Relaxed structures from a DFT study of atomic F adsorbed on θ-TaN(0001), with a full layer of NH in the places of the next N

They can include metastable forms and reference structures, such as a clean host or a free molecule. Learned potentials proposed many of the starting structures, and made any amorphous part.

A slab (FH12N48Ta48), relaxed in r2SCAN+rVV10 with the first 36 atoms held:
109
Lattice="10.1499 0 0 -5.0749 8.79 0 0 0 28" pbc="T T F"
Ta 0 0 5
Ta 5.075 0 5
Ta 2.537 1.465 5
Ta 7.612 1.465 5
Ta 0 2.93 5
Ta 5.075 2.93 5
Ta -2.537 4.395 5
Ta 2.537 4.395 5
Ta 0 5.86 5
Ta 5.075 5.86 5
Ta -2.537 7.325 5
Ta 2.537 7.325 5
N 3.383 0 6.44
N 8.458 0 6.44
N 0.846 1.465 6.44
N 5.921 1.465 6.44
N -1.692 2.93 6.44
N 3.383 2.93 6.44
N 0.846 4.395 6.44
N 5.921 4.395 6.44
N -1.692 5.86 6.44
N 3.383 5.86 6.44
N -4.229 7.325 6.44
N 0.846 7.325 6.44
Ta 0 0 7.88
Ta 5.075 0 7.88
Ta 2.537 1.465 7.88
Ta 7.612 1.465 7.88
Ta 0 2.93 7.88
Ta 5.075 2.93 7.88
Ta -2.537 4.395 7.88
Ta 2.537 4.395 7.88
Ta 0 5.86 7.88
Ta 5.075 5.86 7.88
Ta -2.537 7.325 7.88
Ta 2.537 7.325 7.88
N 8.46 0.001 9.305
N 0.843 1.464 9.305
N 5.922 1.468 9.303
N 3.383 2.932 9.305
N 8.45 2.942 9.328
N 0.841 4.394 9.303
N 5.936 4.394 9.327
N -1.699 5.846 9.328
N 3.383 5.857 9.305
N 0.843 7.324 9.306
N 5.922 7.32 9.303
N -1.69 8.787 9.306
Ta 5.079 0.007 10.759
Ta 2.537 1.464 10.756
Ta 7.618 1.465 10.765
Ta -0.005 2.925 10.766
Ta 5.072 2.935 10.765
Ta 2.528 4.394 10.758
Ta -0.005 5.862 10.766
Ta 5.073 5.853 10.765
Ta -2.533 7.322 10.766
Ta 2.538 7.324 10.756
Ta 5.079 8.782 10.758
Ta -2.538 4.394 10.883
N 8.508 2.84 12.135
N 5.818 4.393 12.134
N -1.641 5.948 12.139
N 3.387 0 12.162
N 0.846 1.463 12.163
N 5.928 1.478 12.169
N 3.379 2.931 12.163
N 0.832 4.394 12.17
N 3.381 5.859 12.163
N -4.223 7.313 12.17
N 0.844 7.328 12.162
N 3.386 8.787 12.163
Ta 5.086 0.019 13.612
Ta 2.537 1.463 13.601
Ta 7.634 1.473 13.625
Ta -0.022 2.914 13.625
Ta 5.071 2.953 13.624
Ta 2.515 4.395 13.613
Ta 5.072 5.833 13.625
Ta -0.018 5.877 13.624
Ta -2.513 7.318 13.624
Ta 2.536 7.324 13.601
Ta -5.064 8.771 13.613
N 3.385 0.02 14.833
N 0.863 1.457 14.831
N 3.366 2.921 14.831
N 3.368 5.871 14.832
N 0.862 7.336 14.832
N 3.384 8.77 14.831
N 5.926 1.475 14.855
Ta -2.538 4.395 14.881
N 0.835 4.394 14.853
N -4.224 7.315 14.853
N -1.549 2.682 15.033
N 5.634 4.394 15.033
N -1.549 6.107 15.03
H 3.357 0.019 15.844
H 0.878 1.493 15.842
H 3.387 2.897 15.842
H 3.392 5.903 15.843
H 0.876 7.311 15.843
H 3.354 8.777 15.842
H 5.927 1.477 15.867
H 0.834 4.397 15.866
H -4.221 7.316 15.866
H 8.796 2.343 15.969
H 5.244 4.394 15.968
H -1.353 6.447 15.965
F -2.537 4.394 16.804

A slab (FH12N48Ta48, net moment 0.6 μB), relaxed in r2SCAN+rVV10 with the first 36 atoms held:
109
Lattice="10.1499 0 0 -5.0749 8.79 0 0 0 28" pbc="T T F"
Ta 0 0 5
Ta 5.075 0 5
Ta 2.537 1.465 5
Ta 7.612 1.465 5
Ta 0 2.93 5
Ta 5.075 2.93 5
Ta -2.537 4.395 5
Ta 2.537 4.395 5
Ta 0 5.86 5
Ta 5.075 5.86 5
Ta -2.537 7.325 5
Ta 2.537 7.325 5
N 3.383 0 6.44
N 8.458 0 6.44
N 0.846 1.465 6.44
N 5.921 1.465 6.44
N -1.692 2.93 6.44
N 3.383 2.93 6.44
N 0.846 4.395 6.44
N 5.921 4.395 6.44
N -1.692 5.86 6.44
N 3.383 5.86 6.44
N -4.229 7.325 6.44
N 0.846 7.325 6.44
Ta 0 0 7.88
Ta 5.075 0 7.88
Ta 2.537 1.465 7.88
Ta 7.612 1.465 7.88
Ta 0 2.93 7.88
Ta 5.075 2.93 7.88
Ta -2.537 4.395 7.88
Ta 2.537 4.395 7.88
Ta 0 5.86 7.88
Ta 5.075 5.86 7.88
Ta -2.537 7.325 7.88
Ta 2.537 7.325 7.88
N 3.383 0 9.315
N 0.845 1.464 9.315
N 5.921 1.464 9.314
N -1.692 2.929 9.314
N 3.382 2.929 9.314
N 0.845 4.394 9.314
N 5.922 4.395 9.313
N -1.692 5.861 9.315
N 3.382 5.86 9.314
N -4.229 7.325 9.313
N 0.845 7.325 9.315
N 3.383 8.789 9.314
Ta 5.075 0.001 10.77
Ta 2.536 1.465 10.77
Ta 7.612 1.464 10.771
Ta 0 2.929 10.77
Ta 5.072 2.929 10.765
Ta -2.536 4.394 10.764
Ta 2.536 4.394 10.771
Ta 0 5.859 10.77
Ta 5.072 5.86 10.765
Ta -2.538 7.326 10.771
Ta 2.537 7.324 10.77
Ta 5.075 8.788 10.771
N 5.912 4.393 12.138
N 8.456 0.003 12.177
N 0.844 1.46 12.174
N 5.924 1.471 12.179
N 3.386 2.935 12.175
N 8.455 2.926 12.173
N 0.849 4.395 12.177
N -1.695 5.861 12.173
N 3.386 5.852 12.174
N 0.843 7.328 12.173
N 5.924 7.317 12.18
N -1.694 8.785 12.176
Ta 0.008 0.002 13.642
Ta 7.623 1.449 13.642
Ta 2.517 1.461 13.638
Ta 0.014 2.909 13.639
Ta 2.533 4.394 13.641
Ta 7.612 4.394 13.649
Ta 0.014 5.879 13.64
Ta -2.526 7.34 13.642
Ta 2.517 7.326 13.638
Ta 0.009 8.784 13.641
Ta 5.069 2.968 13.655
Ta 5.068 5.819 13.655
N 5.966 4.396 14.795
N 3.392 0.017 14.872
N 0.842 1.458 14.87
N 5.925 1.473 14.866
N -1.688 2.934 14.861
N 3.378 2.909 14.864
N 0.824 4.393 14.87
N -1.689 5.855 14.861
N 3.377 5.879 14.864
N -4.223 7.315 14.866
N 0.844 7.33 14.871
N 3.39 8.771 14.872
H 3.39 0.01 15.884
H 0.838 1.463 15.881
H 5.923 1.534 15.877
H 3.452 2.892 15.874
H 8.38 3.032 15.867
H 0.789 4.397 15.882
H -1.772 5.76 15.868
H 3.454 5.9 15.873
H 0.836 7.332 15.882
H 5.927 7.253 15.877
H 3.386 8.783 15.884
H 6.433 4.401 16.213
F 6.82 4.405 17.14

A slab (FH12N48Ta48, net moment 0.1 μB), relaxed in r2SCAN+rVV10 with the first 36 atoms held:
109
Lattice="10.1499 0 0 -5.0749 8.79 0 0 0 28" pbc="T T F"
Ta 0 0 5
Ta 5.075 0 5
Ta 2.537 1.465 5
Ta 7.612 1.465 5
Ta 0 2.93 5
Ta 5.075 2.93 5
Ta -2.537 4.395 5
Ta 2.537 4.395 5
Ta 0 5.86 5
Ta 5.075 5.86 5
Ta -2.537 7.325 5
Ta 2.537 7.325 5
N 3.383 0 6.44
N 8.458 0 6.44
N 0.846 1.465 6.44
N 5.921 1.465 6.44
N -1.692 2.93 6.44
N 3.383 2.93 6.44
N 0.846 4.395 6.44
N 5.921 4.395 6.44
N -1.692 5.86 6.44
N 3.383 5.86 6.44
N -4.229 7.325 6.44
N 0.846 7.325 6.44
Ta 0 0 7.88
Ta 5.075 0 7.88
Ta 2.537 1.465 7.88
Ta 7.612 1.465 7.88
Ta 0 2.93 7.88
Ta 5.075 2.93 7.88
Ta -2.537 4.395 7.88
Ta 2.537 4.395 7.88
Ta 0 5.86 7.88
Ta 5.075 5.86 7.88
Ta -2.537 7.325 7.88
Ta 2.537 7.325 7.88
N 8.457 -0.001 9.313
N 0.846 1.464 9.312
N 5.92 1.464 9.314
N 3.383 2.93 9.314
N 8.457 2.93 9.313
N 0.846 4.396 9.313
N 5.921 4.395 9.315
N -1.692 5.859 9.315
N 3.384 5.86 9.314
N -4.228 7.324 9.314
N 0.845 7.325 9.315
N -1.691 8.788 9.314
Ta 5.074 0 10.771
Ta 2.539 1.465 10.764
Ta 7.612 1.464 10.771
Ta -0.001 2.931 10.765
Ta 5.075 2.929 10.77
Ta -2.537 4.393 10.77
Ta 2.537 4.395 10.771
Ta 0 5.859 10.77
Ta 5.075 5.86 10.771
Ta -2.537 7.324 10.77
Ta 2.537 7.324 10.77
Ta 5.073 8.788 10.764
N 0.84 1.471 12.136
N 8.46 0.006 12.172
N 5.925 1.464 12.177
N -1.686 2.921 12.175
N 3.376 2.93 12.171
N 0.85 4.385 12.176
N 5.922 4.396 12.173
N -1.695 5.865 12.173
N 3.382 5.855 12.177
N -4.226 7.326 12.175
N 0.843 7.324 12.174
N -1.696 8.787 12.175
Ta -0.006 0.025 13.649
Ta 2.517 1.483 13.649
Ta 7.61 1.464 13.641
Ta 5.086 2.947 13.638
Ta 2.538 4.395 13.642
Ta 7.599 4.388 13.638
Ta 5.084 5.847 13.641
Ta 0.011 5.867 13.639
Ta -2.525 7.304 13.642
Ta 2.517 7.322 13.637
Ta 0.006 8.775 13.641
Ta 0.02 2.893 13.658
N 0.866 1.432 14.804
N 3.377 0.003 14.858
N 5.902 1.465 14.868
N -1.693 2.94 14.866
N 3.403 2.925 14.862
N 0.838 4.401 14.867
N 5.926 4.397 14.866
N -1.681 5.84 14.867
N 3.392 5.876 14.868
N -4.227 7.332 14.859
N 0.842 7.323 14.866
N 3.377 8.771 14.861
H 3.273 0.059 15.866
H 5.884 1.466 15.88
H 3.358 2.836 15.87
H -1.637 2.95 15.877
H 0.805 4.357 15.878
H 5.933 4.404 15.877
H -1.693 5.862 15.879
H 3.404 5.893 15.88
H 0.836 7.324 15.877
H -4.218 7.448 15.867
H 3.476 8.769 15.869
H 1.127 1.011 16.199
F 1.351 0.648 17.113

A slab (FH12N48Ta48, net moment 4.5 μB), relaxed in r2SCAN+rVV10 with the first 36 atoms held:
109
Lattice="10.1499 0 0 -5.0749 8.79 0 0 0 28" pbc="T T F"
Ta 0 0 5
Ta 5.075 0 5
Ta 2.537 1.465 5
Ta 7.612 1.465 5
Ta 0 2.93 5
Ta 5.075 2.93 5
Ta -2.537 4.395 5
Ta 2.537 4.395 5
Ta 0 5.86 5
Ta 5.075 5.86 5
Ta -2.537 7.325 5
Ta 2.537 7.325 5
N 3.383 0 6.44
N 8.458 0 6.44
N 0.846 1.465 6.44
N 5.921 1.465 6.44
N -1.692 2.93 6.44
N 3.383 2.93 6.44
N 0.846 4.395 6.44
N 5.921 4.395 6.44
N -1.692 5.86 6.44
N 3.383 5.86 6.44
N -4.229 7.325 6.44
N 0.846 7.325 6.44
Ta 0 0 7.88
Ta 5.075 0 7.88
Ta 2.537 1.465 7.88
Ta 7.612 1.465 7.88
Ta 0 2.93 7.88
Ta 5.075 2.93 7.88
Ta -2.537 4.395 7.88
Ta 2.537 4.395 7.88
Ta 0 5.86 7.88
Ta 5.075 5.86 7.88
Ta -2.537 7.325 7.88
Ta 2.537 7.325 7.88
N 3.383 -0.001 9.314
N 8.457 0.001 9.313
N 0.845 1.466 9.313
N 5.92 1.465 9.314
N -1.691 2.93 9.315
N 3.383 2.929 9.315
N 0.846 4.395 9.315
N 5.921 4.394 9.314
N -1.691 5.859 9.315
N 3.383 5.859 9.313
N -4.229 7.324 9.313
N 0.844 7.325 9.313
Ta 5.074 0 10.77
Ta 2.535 1.464 10.77
Ta 7.611 1.466 10.765
Ta 0 2.93 10.771
Ta 5.075 2.93 10.77
Ta -2.538 4.395 10.77
Ta 2.538 4.394 10.769
Ta 0.001 5.861 10.77
Ta 5.075 5.859 10.771
Ta -2.538 7.324 10.77
Ta 2.538 7.322 10.764
Ta -5.074 8.787 10.765
N 3.387 8.783 12.138
N 3.387 -0.001 12.175
N 0.836 1.463 12.18
N 5.92 1.461 12.174
N -1.688 2.927 12.175
N 3.381 2.926 12.174
N 0.843 4.391 12.177
N 5.918 4.398 12.177
N -1.688 5.86 12.174
N 3.386 5.864 12.173
N 0.849 7.33 12.177
N 5.912 7.325 12.175
Ta 5.055 0.001 13.639
Ta 2.535 1.473 13.641
Ta 0.007 2.947 13.642
Ta 5.051 2.932 13.64
Ta -2.528 4.418 13.64
Ta 2.545 4.374 13.638
Ta -0.009 5.865 13.643
Ta 5.075 5.855 13.641
Ta -2.529 7.308 13.637
Ta 7.615 1.464 13.655
Ta 2.573 7.336 13.651
Ta 5.04 8.767 13.655
N 8.429 0.034 14.796
N 0.837 1.464 14.865
N 5.921 1.467 14.861
N 3.38 2.922 14.87
N 8.453 2.935 14.864
N 0.857 4.412 14.872
N 5.93 4.377 14.87
N 3.366 5.846 14.863
N -1.687 5.862 14.871
N -4.212 7.329 14.864
N 0.852 7.335 14.862
N -1.711 8.787 14.87
H 0.798 1.432 15.876
H 6.028 1.411 15.869
H 8.415 2.848 15.873
H 3.386 2.921 15.881
H 0.858 4.418 15.884
H 5.946 4.351 15.882
H -1.678 5.865 15.882
H 3.304 5.913 15.872
H -4.231 7.4 15.874
H 0.928 7.392 15.873
H -1.688 8.788 15.881
H 7.949 0.114 16.21
F 7.551 0.176 17.129

A slab (FH12N48Ta48, net moment 3.2 μB), relaxed in r2SCAN+rVV10 with the first 36 atoms held:
109
Lattice="10.1499 0 0 -5.0749 8.79 0 0 0 28" pbc="T T F"
Ta 0 0 5
Ta 5.075 0 5
Ta 2.537 1.465 5
Ta 7.612 1.465 5
Ta 0 2.93 5
Ta 5.075 2.93 5
Ta -2.537 4.395 5
Ta 2.537 4.395 5
Ta 0 5.86 5
Ta 5.075 5.86 5
Ta -2.537 7.325 5
Ta 2.537 7.325 5
N 3.383 0 6.44
N 8.458 0 6.44
N 0.846 1.465 6.44
N 5.921 1.465 6.44
N -1.692 2.93 6.44
N 3.383 2.93 6.44
N 0.846 4.395 6.44
N 5.921 4.395 6.44
N -1.692 5.86 6.44
N 3.383 5.86 6.44
N -4.229 7.325 6.44
N 0.846 7.325 6.44
Ta 0 0 7.88
Ta 5.075 0 7.88
Ta 2.537 1.465 7.88
Ta 7.612 1.465 7.88
Ta 0 2.93 7.88
Ta 5.075 2.93 7.88
Ta -2.537 4.395 7.88
Ta 2.537 4.395 7.88
Ta 0 5.86 7.88
Ta 5.075 5.86 7.88
Ta -2.537 7.325 7.88
Ta 2.537 7.325 7.88
N 3.384 -0.001 9.315
N 0.846 1.464 9.314
N 5.92 1.465 9.314
N -1.692 2.93 9.313
N 3.382 2.929 9.314
N 0.846 4.396 9.313
N 5.919 4.394 9.314
N -1.691 5.86 9.315
N 3.383 5.859 9.315
N -4.229 7.324 9.314
N 0.846 7.325 9.315
N 3.383 8.789 9.314
Ta 5.075 0.001 10.77
Ta 2.537 1.464 10.77
Ta 7.613 1.462 10.765
Ta 0.001 2.927 10.765
Ta 5.074 2.929 10.771
Ta -2.539 4.396 10.764
Ta 2.536 4.394 10.771
Ta 0.001 5.86 10.771
Ta 5.075 5.86 10.77
Ta -2.538 7.325 10.77
Ta 2.538 7.324 10.77
Ta 5.075 8.788 10.771
N 8.461 2.921 12.138
N 8.461 0.005 12.175
N 0.837 1.464 12.174
N 5.925 1.471 12.179
N 3.387 2.93 12.177
N 0.837 4.393 12.18
N 5.919 4.391 12.173
N -1.689 5.858 12.173
N 3.38 5.856 12.174
N -4.231 7.328 12.177
N 0.843 7.321 12.176
N -1.688 8.789 12.173
Ta 5.066 0.005 13.641
Ta 2.548 1.447 13.637
Ta 5.055 2.932 13.642
Ta 2.535 4.403 13.642
Ta 7.611 4.394 13.649
Ta 0.008 5.878 13.642
Ta 5.05 5.862 13.639
Ta -2.528 7.347 13.64
Ta 2.545 7.305 13.638
Ta 5.076 8.785 13.641
Ta 7.649 1.48 13.655
Ta -0.032 2.904 13.654
N -1.713 2.971 14.795
N 3.389 0.001 14.871
N 0.865 1.469 14.863
N 5.926 1.473 14.865
N 3.363 2.927 14.871
N 0.833 4.395 14.865
N 5.922 4.4 14.861
N -1.697 5.86 14.861
N 3.379 5.854 14.87
N 0.856 7.342 14.871
N 5.93 7.306 14.87
N 3.368 8.776 14.864
H 8.391 0.041 15.874
H 0.845 1.547 15.873
H 5.98 1.501 15.877
H 3.375 2.929 15.883
H 0.778 4.365 15.877
H 6.047 4.379 15.868
H -1.736 5.739 15.867
H 3.385 5.853 15.881
H -4.199 7.277 15.881
H 0.851 7.336 15.883
H -1.681 8.785 15.882
H -1.921 3.383 16.213
F -2.094 3.726 17.142

A slab (FH12N48Ta48, net moment 3.3 μB), relaxed in r2SCAN+rVV10 with the first 36 atoms held:
109
Lattice="10.1499 0 0 -5.0749 8.79 0 0 0 28" pbc="T T F"
Ta 0 0 5
Ta 5.075 0 5
Ta 2.537 1.465 5
Ta 7.612 1.465 5
Ta 0 2.93 5
Ta 5.075 2.93 5
Ta -2.537 4.395 5
Ta 2.537 4.395 5
Ta 0 5.86 5
Ta 5.075 5.86 5
Ta -2.537 7.325 5
Ta 2.537 7.325 5
N 3.383 0 6.44
N 8.458 0 6.44
N 0.846 1.465 6.44
N 5.921 1.465 6.44
N -1.692 2.93 6.44
N 3.383 2.93 6.44
N 0.846 4.395 6.44
N 5.921 4.395 6.44
N -1.692 5.86 6.44
N 3.383 5.86 6.44
N -4.229 7.325 6.44
N 0.846 7.325 6.44
Ta 0 0 7.88
Ta 5.075 0 7.88
Ta 2.537 1.465 7.88
Ta 7.612 1.465 7.88
Ta 0 2.93 7.88
Ta 5.075 2.93 7.88
Ta -2.537 4.395 7.88
Ta 2.537 4.395 7.88
Ta 0 5.86 7.88
Ta 5.075 5.86 7.88
Ta -2.537 7.325 7.88
Ta 2.537 7.325 7.88
N 3.382 0 9.315
N 8.459 0 9.313
N 0.846 1.465 9.314
N 5.92 1.464 9.314
N 3.384 2.929 9.313
N 8.457 2.929 9.315
N 0.845 4.394 9.314
N 5.921 4.394 9.314
N -1.693 5.859 9.314
N 3.384 5.86 9.313
N -4.229 7.325 9.315
N 0.844 7.325 9.313
Ta 0 0 10.77
Ta 5.074 -0.001 10.77
Ta 2.538 1.466 10.77
Ta 7.612 1.463 10.77
Ta -0.001 2.93 10.77
Ta 5.075 2.929 10.771
Ta -2.538 4.395 10.77
Ta 2.535 4.394 10.765
Ta -0.002 5.859 10.771
Ta 5.076 5.859 10.765
Ta -2.538 7.324 10.77
Ta 2.534 7.325 10.764
N 3.375 5.857 12.138
N 3.38 0.002 12.173
N 0.843 1.46 12.175
N 5.918 1.468 12.177
N 3.387 2.937 12.18
N 8.457 2.925 12.174
N 0.85 4.4 12.176
N 5.917 4.392 12.175
N -1.688 5.86 12.177
N 0.848 7.317 12.172
N 5.917 7.326 12.174
N 3.386 8.783 12.177
Ta 0.011 0.016 13.639
Ta 5.053 0.001 13.637
Ta 2.546 1.459 13.64
Ta 7.621 1.467 13.643
Ta -0.019 2.928 13.637
Ta 5.085 2.915 13.642
Ta -2.523 4.374 13.639
Ta -0.004 5.86 13.641
Ta -2.525 7.343 13.641
Ta 2.528 7.287 13.649
Ta 2.537 4.435 13.656
Ta 5.072 5.856 13.655
N 3.427 5.871 14.797
N 3.38 0.005 14.871
N 5.928 1.446 14.872
N 0.855 1.481 14.869
N 3.385 2.935 14.865
N 8.457 2.924 14.87
N 0.842 4.377 14.864
N 5.929 4.396 14.864
N -1.712 5.858 14.87
N -4.229 7.323 14.861
N 0.84 7.345 14.862
N 3.389 8.778 14.862
H 3.372 0.007 15.882
H 5.93 1.446 15.884
H 0.847 1.467 15.881
H 8.458 2.921 15.881
H 3.373 2.985 15.877
H 0.909 4.362 15.874
H 5.875 4.473 15.873
H -1.741 5.864 15.882
H 5.819 7.265 15.869
H 0.933 7.369 15.871
H 3.403 8.679 15.871
H 3.715 6.274 16.206
F 3.949 6.612 17.122

A slab (FH12N48Ta48), relaxed in rev-vdW-DF2 with the first 36 atoms held:
109
Lattice="10.1844 0 0 -5.0922 8.8199 0 0 0 28.0952" pbc="T T F"
Ta 0 0 5.017
Ta 5.092 0 5.017
Ta 2.546 1.47 5.017
Ta 7.638 1.47 5.017
Ta 0 2.94 5.017
Ta 5.092 2.94 5.017
Ta -2.546 4.41 5.017
Ta 2.546 4.41 5.017
Ta 0 5.88 5.017
Ta 5.092 5.88 5.017
Ta -2.546 7.35 5.017
Ta 2.546 7.35 5.017
N 3.394 0 6.462
N 8.487 0 6.462
N 0.849 1.47 6.462
N 5.941 1.47 6.462
N -1.698 2.94 6.462
N 3.395 2.94 6.462
N 0.849 4.41 6.462
N 5.941 4.41 6.462
N -1.698 5.88 6.462
N 3.394 5.88 6.462
N -4.243 7.35 6.462
N 0.849 7.35 6.462
Ta 0 0 7.907
Ta 5.092 0 7.907
Ta 2.546 1.47 7.907
Ta 7.638 1.47 7.907
Ta 0 2.94 7.907
Ta 5.092 2.94 7.907
Ta -2.546 4.41 7.907
Ta 2.546 4.41 7.907
Ta 0 5.88 7.907
Ta 5.092 5.88 7.907
Ta -2.546 7.35 7.907
Ta 2.546 7.35 7.907
N 8.488 0.001 9.337
N 0.846 1.469 9.337
N 5.943 1.473 9.335
N 3.394 2.942 9.337
N 0.844 4.409 9.335
N 3.395 5.877 9.337
N -4.242 7.346 9.335
N 0.846 7.349 9.338
N -1.696 8.817 9.337
N -1.706 2.953 9.359
N 5.957 4.409 9.359
N -1.705 5.866 9.359
Ta 5.096 0.007 10.795
Ta 2.545 1.47 10.793
Ta 7.644 1.47 10.8
Ta -0.005 2.935 10.801
Ta 5.089 2.946 10.8
Ta 2.537 4.409 10.794
Ta -0.004 5.883 10.802
Ta 5.09 5.873 10.801
Ta -2.542 7.347 10.802
Ta 2.547 7.349 10.793
Ta -5.089 8.813 10.794
Ta -2.546 4.409 10.919
N 3.398 0 12.203
N 8.489 -0.001 12.204
N 0.848 1.47 12.204
N 5.948 1.482 12.209
N 8.537 2.85 12.172
N 3.393 2.942 12.204
N 0.837 4.41 12.209
N 5.838 4.409 12.171
N 3.394 5.879 12.204
N -1.646 5.969 12.177
N -4.237 7.341 12.209
N 0.847 7.353 12.203
Ta 2.545 1.469 13.646
Ta 2.546 7.349 13.646
Ta 5.102 0.018 13.657
Ta 7.66 1.484 13.67
Ta -0.024 2.929 13.671
Ta 5.094 2.965 13.669
Ta 2.527 4.411 13.657
Ta -0.021 5.893 13.67
Ta 5.096 5.853 13.671
Ta -2.524 7.339 13.67
Ta -5.082 8.804 13.657
N 3.394 0.02 14.882
N 0.865 1.465 14.881
N 5.945 1.477 14.904
N 3.38 2.93 14.88
Ta -2.545 4.412 14.932
N 0.843 4.41 14.905
N 3.383 5.892 14.882
N -4.241 7.345 14.905
N 0.866 7.359 14.881
N 3.394 8.803 14.88
N -1.553 2.69 15.09
N 5.651 4.41 15.089
N -1.551 6.133 15.088
H 3.369 0.02 15.903
H 0.88 1.497 15.901
H 5.946 1.479 15.927
H 3.4 2.907 15.901
H 0.845 4.412 15.927
H 3.403 5.922 15.903
H -4.239 7.348 15.927
H 0.879 7.338 15.902
H 3.365 8.809 15.901
H -1.355 2.348 16.035
H 5.257 4.41 16.034
H -1.353 6.477 16.031
F -2.544 4.411 16.869

A slab (FH12N48Ta48), relaxed in vdW-DF2 with the first 36 atoms held:
109
Lattice="10.427 0 0 -5.2135 9.03 0 0 0 28.7644" pbc="T T F"
Ta 0 0 5.137
Ta 5.214 0 5.137
Ta 2.606 1.505 5.137
Ta 7.82 1.505 5.137
Ta 0 3.01 5.137
Ta 5.214 3.01 5.137
Ta -2.606 4.515 5.137
Ta 2.606 4.515 5.137
Ta 0 6.02 5.137
Ta 5.213 6.02 5.137
Ta -2.606 7.525 5.137
Ta 2.606 7.525 5.137
N 3.475 0 6.616
N 8.689 0 6.616
N 0.869 1.505 6.616
N 6.083 1.505 6.616
N -1.738 3.01 6.616
N 3.475 3.01 6.616
N 0.869 4.515 6.616
N 6.083 4.515 6.616
N -1.738 6.02 6.616
N 3.475 6.02 6.616
N -4.345 7.525 6.616
N 0.869 7.525 6.616
Ta 0 0 8.095
Ta 5.214 0 8.095
Ta 2.606 1.505 8.095
Ta 7.82 1.505 8.095
Ta 0 3.01 8.095
Ta 5.214 3.01 8.095
Ta -2.606 4.515 8.095
Ta 2.606 4.515 8.095
Ta 0 6.02 8.095
Ta 5.213 6.02 8.095
Ta -2.606 7.525 8.095
Ta 2.606 7.525 8.095
N 8.691 0 9.558
N 0.866 1.503 9.558
N 6.084 1.508 9.556
N 3.475 3.012 9.558
N 8.682 3.02 9.58
N 0.864 4.514 9.556
N 6.095 4.514 9.58
N -1.744 6.008 9.581
N 3.475 6.017 9.558
N 0.866 7.525 9.559
N 6.084 7.52 9.556
N -1.736 9.027 9.559
Ta 5.218 0.008 11.053
Ta 2.606 1.504 11.051
Ta 7.828 1.506 11.059
Ta -0.006 3.004 11.06
Ta 5.211 3.017 11.059
Ta 2.595 4.514 11.052
Ta -0.006 6.023 11.061
Ta 5.211 6.011 11.06
Ta -2.601 7.521 11.061
Ta 2.607 7.524 11.051
Ta 5.218 9.02 11.052
Ta -2.607 4.514 11.184
N 3.479 0.001 12.494
N 0.87 1.502 12.495
N 6.092 1.521 12.502
N 8.742 2.914 12.458
N 3.471 3.01 12.494
N 0.851 4.514 12.503
N 5.973 4.513 12.457
N 3.472 6.019 12.494
N -1.684 6.112 12.462
N -4.336 7.51 12.503
N 0.868 7.528 12.494
N 3.478 9.026 12.495
Ta 5.224 0.019 13.982
Ta 2.606 1.503 13.974
Ta 7.844 1.517 13.998
Ta -0.025 2.994 13.999
Ta 5.212 3.036 13.997
Ta 2.585 4.515 13.983
Ta -0.022 6.035 13.998
Ta 5.213 5.99 13.999
Ta -2.582 7.514 13.998
Ta 2.606 7.524 13.973
Ta -5.203 9.011 13.983
N 3.477 0.021 15.22
N 0.886 1.495 15.219
N 6.088 1.516 15.241
N 3.457 3.001 15.218
N 0.857 4.514 15.241
N 3.46 6.03 15.22
N 0.886 7.536 15.219
N 6.088 7.514 15.241
N 3.477 9.01 15.218
N 8.83 2.764 15.445
Ta -2.606 4.516 15.368
N 5.798 4.514 15.445
N -1.596 6.266 15.444
H 3.455 0.022 16.237
H 0.899 1.522 16.235
H 3.474 2.98 16.235
H 3.476 6.056 16.236
H 0.899 7.517 16.236
H 3.451 9.014 16.235
H 6.086 1.513 16.259
H 0.865 4.516 16.259
H -4.341 7.522 16.259
H 9.046 2.389 16.369
H 5.366 4.513 16.368
H -1.377 6.645 16.365
F 7.82 4.512 17.332
